Relaxed crystal structures

TaH2 (Pnma), relaxed in r2SCAN:
{"group": "Pnma", "cell": {"a": 5.133, "b": 3.18, "c": 5.674}, "sites": [["Ta", "4c", 0.2654, 0.25, 0.0812], ["H", "4c", 0.3882, 0.25, 0.4096], ["H", "4c", 0.8009, 0.25, 0.7465]]}

TaH2 (Fm-3m), no spin, relaxed in r2SCAN:
{"group": "Fm-3m", "cell": {"a": 4.509}, "sites": [["Ta", "4a", 0, 0, 0], ["H", "8c", 0.25, 0.25, 0.25]]}
